Relaxed structures from a DFT study of interstitial O at the Σ5 (310)[001] symmetric tilt grain boundary in L12 Al3Sc

They can include metastable forms and reference structures, such as a clean host or a free molecule. Learned potentials proposed many of the starting structures, and made any amorphous part.

A bicrystal and its third vector (Al132OSc44), relaxed in r2SCAN:
177
Lattice="8.1732 0 0 4.0866 12.923 0.0046 0 0.0103 29.1746" pbc="T T T"
Al 3.065 8.676 0.649
Al 7.151 8.677 0.648
Al 3.065 2.185 0.86
Al 7.151 2.185 0.862
Al 1.021 0.284 1.241
Al 5.108 0.284 1.241
Al 5.107 6.668 1.208
Al 9.195 6.668 1.208
Al 3.065 4.717 1.862
Al 7.151 4.716 1.862
Sc 7.151 11.264 1.942
Sc 11.238 11.263 1.943
Al 5.108 9.309 2.43
Al 9.194 9.309 2.43
Al 1.022 2.924 2.503
Al 5.107 2.924 2.503
Al 3.065 0.921 3.249
Al 7.151 0.919 3.249
Sc 3.065 7.357 3.215
Sc 7.151 7.355 3.217
Al 5.108 11.906 3.847
Al 9.194 11.906 3.847
Al 5.107 5.432 3.857
Al 9.195 5.432 3.857
Sc 3.065 3.521 4.536
Sc 7.151 3.521 4.534
Al 7.151 9.948 4.487
Al 11.238 9.947 4.488
Al 1.022 1.567 5.145
Al 5.107 1.567 5.145
Al 5.107 8.015 5.149
Al 9.195 8.015 5.149
Al 3.065 6.083 5.813
Al 7.151 6.082 5.817
Sc 7.151 12.546 5.781
Sc 11.238 12.547 5.78
Al 5.109 10.596 6.428
Al 9.194 10.596 6.428
Al 5.108 4.156 6.47
Al 9.194 4.156 6.47
Al 3.065 2.208 7.103
Al 7.151 2.207 7.102
Sc 3.065 8.652 7.114
Sc 7.151 8.653 7.108
Al 1.021 0.269 7.722
Al 5.108 0.269 7.722
Al 5.109 6.72 7.751
Al 9.193 6.72 7.751
Sc 3.065 4.79 8.423
Sc 7.151 4.787 8.423
Al 7.151 11.242 8.358
Al 11.238 11.245 8.36
Al 5.111 9.29 9.041
Al 9.192 9.29 9.041
Al 1.019 2.846 9.056
Al 5.11 2.846 9.056
Sc 3.065 0.893 9.658
Sc 7.151 0.892 9.658
Al 3.065 7.359 9.742
Al 7.151 7.352 9.769
Al 5.107 11.895 10.281
Al 9.195 11.895 10.281
Al 5.119 5.462 10.379
Al 9.184 5.462 10.379
Sc 7.151 9.962 10.904
Sc 11.238 9.959 10.9
Al 3.065 3.441 10.995
Al 7.151 3.438 11.014
Al 1.02 1.509 11.623
Al 5.109 1.509 11.623
Al 5.118 8.067 11.763
Al 9.184 8.067 11.763
Sc 3.065 6.053 12.35
Al 7.151 12.47 12.294
Al 11.238 12.481 12.299
Sc 7.151 5.972 12.48
Al 5.07 4.008 12.697
Al 9.232 4.008 12.697
Al 5.098 10.67 12.777
Al 9.204 10.67 12.777
Sc 7.151 2.213 13.747
Sc 3.065 2.195 13.769
Al 1.022 0.173 14.021
Al 5.107 0.173 14.021
Sc 3.065 8.951 14.147
Al 5.098 6.897 14.202
Al 9.204 6.897 14.202
Sc 7.151 9.049 14.161
Al 5.649 4.431 15.148
Al 8.653 4.431 15.148
Al 5.055 10.749 15.441
Al 9.247 10.749 15.441
O 3.065 2.633 15.775
Al 3.065 6.268 15.782
Al 7.151 6.577 15.839
Al 7.151 12.462 15.803
Al 11.238 12.729 15.845
Sc 1.182 1.754 16.455
Sc 4.947 1.754 16.455
Al 5.047 8.26 16.47
Al 9.255 8.26 16.47
Al 3.065 3.808 17.145
Al 7.151 9.988 17.094
Al 11.238 10.075 17.131
Al 7.151 3.555 17.215
Sc 5.133 5.61 17.805
Sc 9.169 5.61 17.805
Al 5.092 12.048 17.825
Al 9.21 12.048 17.825
Al 7.151 1.049 18.399
Al 3.065 0.996 18.514
Al 3.065 7.519 18.465
Al 7.151 7.523 18.51
Al 1.078 2.991 19.075
Al 5.051 2.991 19.075
Sc 5.103 9.436 19.147
Sc 9.2 9.436 19.147
Al 7.151 11.384 19.746
Al 11.238 11.383 19.746
Al 7.151 4.924 19.758
Al 3.065 4.968 19.777
Sc 1.01 0.39 20.396
Sc 5.119 0.39 20.396
Al 5.108 6.867 20.423
Al 9.194 6.867 20.424
Al 3.065 2.337 21.048
Al 7.151 2.348 21.014
Al 3.065 8.787 21.077
Al 7.151 8.795 21.085
Sc 5.111 4.284 21.71
Sc 9.191 4.284 21.71
Al 5.11 10.74 21.715
Al 9.192 10.74 21.715
Al 7.151 12.672 22.339
Al 11.238 12.677 22.335
Al 3.065 6.223 22.353
Al 7.151 6.225 22.351
Al 1.02 1.699 22.972
Al 5.109 1.699 22.972
Sc 5.107 8.158 23.029
Sc 9.195 8.158 23.029
Al 3.065 3.648 23.645
Al 7.151 3.653 23.647
Al 7.151 10.1 23.671
Al 11.238 10.098 23.672
Al 5.108 5.586 24.348
Al 9.194 5.586 24.348
Sc 5.107 12.052 24.277
Sc 9.195 12.052 24.277
Al 3.065 1.049 24.898
Al 7.151 1.048 24.903
Al 3.065 7.479 24.969
Al 7.151 7.479 24.967
Sc 1.022 2.989 25.513
Sc 5.108 2.989 25.513
Al 5.108 9.508 25.617
Al 9.194 9.508 25.617
Al 7.151 11.428 26.251
Al 11.238 11.426 26.25
Al 3.065 4.884 26.366
Al 7.151 4.884 26.365
Al 1.021 0.468 26.92
Al 5.108 0.468 26.92
Sc 5.108 6.924 26.972
Sc 9.194 6.924 26.972
Al 3.065 8.91 27.291
Al 7.151 8.911 27.29
Al 3.065 2.281 27.388
Al 7.151 2.281 27.391
Sc 5.108 10.717 28.397
Sc 9.194 10.717 28.397
Al 7.151 12.76 28.628
Al 11.238 12.759 28.627
Sc 5.108 4.01 28.747
Sc 9.194 4.01 28.747
Al 3.065 6.142 28.794
Al 7.151 6.14 28.794

A bicrystal and its third vector (Al66OSc22), relaxed in r2SCAN:
89
Lattice="4.0866 0 0 0 12.923 0.001 0 0.0022 29.2011" pbc="T T T"
Al 3.065 8.674 0.658
Al 3.065 2.177 0.863
Al 1.022 0.28 1.242
Al 1.022 6.662 1.213
Al 3.065 4.711 1.866
Sc 3.065 11.262 1.949
Al 1.022 9.306 2.437
Al 1.022 2.923 2.507
Sc 3.065 7.351 3.224
Al 3.065 0.92 3.254
Al 1.022 5.43 3.865
Al 1.022 11.904 3.853
Sc 3.065 3.522 4.543
Al 3.065 9.945 4.495
Al 1.022 1.568 5.151
Al 1.022 8.012 5.158
Al 3.065 6.081 5.826
Sc 3.065 12.548 5.785
Al 1.022 10.593 6.431
Al 1.022 4.157 6.481
Al 3.065 2.21 7.109
Sc 3.065 8.646 7.123
Al 1.022 0.267 7.723
Al 1.022 6.718 7.771
Sc 3.065 4.791 8.438
Al 3.065 11.241 8.359
Al 1.022 9.292 9.047
Al 1.022 2.845 9.066
Sc 3.065 0.889 9.651
Al 3.065 7.353 9.783
Al 1.022 11.895 10.277
Al 1.022 5.464 10.408
Sc 3.065 9.975 10.905
Al 3.065 3.426 11.013
Al 1.022 1.498 11.627
Al 1.022 8.08 11.749
Al 3.065 12.49 12.294
Sc 3.065 6.006 12.481
Al 1.022 3.965 12.686
Al 1.022 10.685 12.782
Sc 3.065 2.223 13.811
Al 1.022 0.162 14.03
Al 1.022 7.068 14.178
Sc 3.065 9.094 14.188
Al 1.022 4.624 15.111
Al 1.022 10.744 15.476
Al 3.065 6.389 15.766
Al 3.065 12.507 15.843
O 3.065 2.502 15.866
Sc 1.022 1.793 16.404
Al 1.022 8.256 16.512
Al 3.065 3.75 17.162
Al 3.065 10.016 17.154
Sc 1.022 5.596 17.827
Al 1.022 12.045 17.848
Al 3.065 0.998 18.504
Al 3.065 7.502 18.487
Al 1.022 2.955 19.065
Sc 1.022 9.404 19.184
Al 3.065 4.919 19.782
Al 3.065 11.363 19.77
Sc 1.022 0.36 20.438
Al 1.022 6.838 20.446
Al 3.065 2.308 21.057
Al 3.065 8.759 21.108
Sc 1.022 4.249 21.718
Al 1.022 10.713 21.745
Al 3.065 6.192 22.374
Al 3.065 12.644 22.373
Al 1.022 1.671 23.003
Sc 1.022 8.129 23.053
Al 3.065 3.62 23.669
Al 3.065 10.07 23.7
Sc 1.022 12.022 24.308
Al 1.022 5.555 24.368
Al 3.065 1.02 24.932
Al 3.065 7.45 24.994
Sc 1.022 2.963 25.542
Al 1.022 9.478 25.647
Al 3.065 11.396 26.283
Al 3.065 4.857 26.393
Al 1.022 0.442 26.95
Sc 1.022 6.892 26.995
Al 3.065 8.878 27.323
Al 3.065 2.254 27.419
Sc 1.022 10.689 28.431
Al 3.065 12.734 28.657
Sc 1.022 3.987 28.778
Al 3.065 6.119 28.822
